Relaxed surfaces of SrTiO3 (Pm-3m)

Miller indices refer to the conventional cell with roughly a = 3.9 Å. A slab's termination, or an adsorbate's site, needn't be the most stable one. Unless it was free, the lattice is the bulk crystal's, which may come from another functional.

A (110) slab (18 O, 6 Sr and 6 Ti atoms), relaxed in r2SCAN+rVV10 with the first 10 atoms held:
30
Lattice="3.8969 0 0 0 5.5111 0 0 0 30.5554" pbc="T T F"
Sr 0 0 13.211
O 0 2.756 13.211
Ti 1.948 2.756 13.211
O 1.948 1.378 14.589
O 1.948 4.133 14.589
O 0 0 15.967
Ti 1.948 0 15.967
Sr 0 2.756 15.967
O 1.948 1.378 17.344
O 1.948 4.133 17.344
O 0 2.756 7.283
Ti 1.948 2.756 7.656
Sr 0 0 7.807
O 1.948 1.338 8.805
O 1.948 4.173 8.805
O 0 0 10.304
Ti 1.948 0 10.432
Sr 0 2.756 10.567
O 1.948 1.407 11.674
O 1.948 4.104 11.674
O 0 2.756 18.647
Sr 0 0 18.836
Ti 1.948 2.756 18.882
O 1.948 1.367 20.076
O 1.948 4.144 20.076
O 0 0 21.388
Ti 1.948 0 21.697
Sr 0 2.756 22.122
O 1.948 1.395 22.815
O 1.948 4.116 22.815

A (100) slab (48 O, 16 Sr and 16 Ti atoms), relaxed in r2SCAN+rVV10:
80
Lattice="5.5111 0 0 0 11.0221 0 0 0 30.9877" pbc="T T F"
O 2.756 0.245 7.612
O 0 2.511 7.612
Sr 0 0.082 7.859
Sr 2.756 2.673 7.859
Ti 0 2.865 9.383
O 1.442 4.151 9.423
O 4.069 4.151 9.423
O 1.313 9.627 9.423
O 4.198 9.627 9.423
Ti 2.756 10.913 9.383
O 1.378 1.378 9.679
O 4.133 1.378 9.679
Ti 2.756 5.548 9.829
O 1.378 6.889 9.806
O 4.133 6.889 9.806
Ti 0 8.23 9.829
Sr 0 0.094 11.486
Sr 2.756 2.662 11.486
O 0 2.939 11.576
O 2.756 5.283 11.586
Sr 0 5.482 11.607
Sr 2.756 8.296 11.607
O 0 8.494 11.586
O 2.756 10.838 11.576
O 1.378 1.378 13.409
O 4.133 1.378 13.409
Ti 0 2.768 13.423
O 1.378 6.889 13.373
O 4.133 6.889 13.373
Ti 2.756 11.01 13.423
O 1.372 4.144 13.676
O 4.139 4.144 13.676
Ti 2.756 5.521 13.65
Ti 0 8.257 13.65
O 1.383 9.634 13.676
O 4.128 9.634 13.676
Sr 2.756 2.765 15.44
Sr 0 11.012 15.44
O 2.756 0.191 15.504
O 0 2.565 15.504
Sr 0 5.501 15.548
O 2.756 5.702 15.484
O 0 8.076 15.484
Sr 2.756 8.276 15.548
Ti 2.756 0.01 17.337
Ti 0 2.746 17.337
O 1.383 4.123 17.312
O 4.128 4.123 17.312
O 1.372 9.655 17.312
O 4.139 9.655 17.312
O 1.378 1.378 17.614
O 4.133 1.378 17.614
Ti 2.756 5.498 17.564
O 1.378 6.889 17.579
O 4.133 6.889 17.579
Ti 0 8.279 17.564
Sr 2.756 2.785 19.381
O 0 2.983 19.402
O 2.756 5.327 19.411
O 0 8.451 19.411
O 2.756 10.795 19.402
Sr 0 10.993 19.381
Sr 0 5.605 19.501
Sr 2.756 8.173 19.501
Ti 2.756 0.037 21.158
O 1.378 1.378 21.181
O 4.133 1.378 21.181
Ti 0 2.719 21.158
O 1.378 6.889 21.308
O 4.133 6.889 21.308
O 1.313 4.116 21.565
O 4.198 4.116 21.565
Ti 2.756 5.402 21.604
Ti 0 8.376 21.604
O 1.442 9.662 21.565
O 4.069 9.662 21.565
Sr 0 5.593 23.128
Sr 2.756 8.184 23.128
O 2.756 5.756 23.376
O 0 8.022 23.376
